Relaxed crystal structures

NaPt2 (Fd-3m), relaxed in r2SCAN:
{"group": "Fd-3m", "origin": 2, "cell": {"a": 7.505}, "sites": [["Na", "8b", 0.375, 0.375, 0.375], ["Pt", "16c", 0, 0, 0]]}

KPt2 (Fd-3m), relaxed in r2SCAN:
{"group": "Fd-3m", "origin": 2, "cell": {"a": 7.748}, "sites": [["K", "8b", 0.375, 0.375, 0.375], ["Pt", "16c", 0, 0, 0]]}

KPt2 (Pmma), relaxed in PBEsol:
{"group": "Pmma", "cell": {"a": 5.274, "b": 5.697, "c": 4.574}, "sites": [["K", "2f", 0.25, 0.5, 0.2338], ["Pt", "2a", 0, 0, 0], ["Pt", "2e", 0.25, 0, 0.504]]}

BaPt2 (Fd-3m), relaxed in PBEsol:
{"group": "Fd-3m", "origin": 2, "cell": {"a": 7.896}, "sites": [["Ba", "8b", 0.375, 0.375, 0.375], ["Pt", "16c", 0, 0, 0]]}

LiPt2 (Fd-3m), relaxed in PBEsol:
{"group": "Fd-3m", "origin": 2, "cell": {"a": 7.346}, "sites": [["Li", "8b", 0.375, 0.375, 0.375], ["Pt", "16c", 0, 0, 0]]}
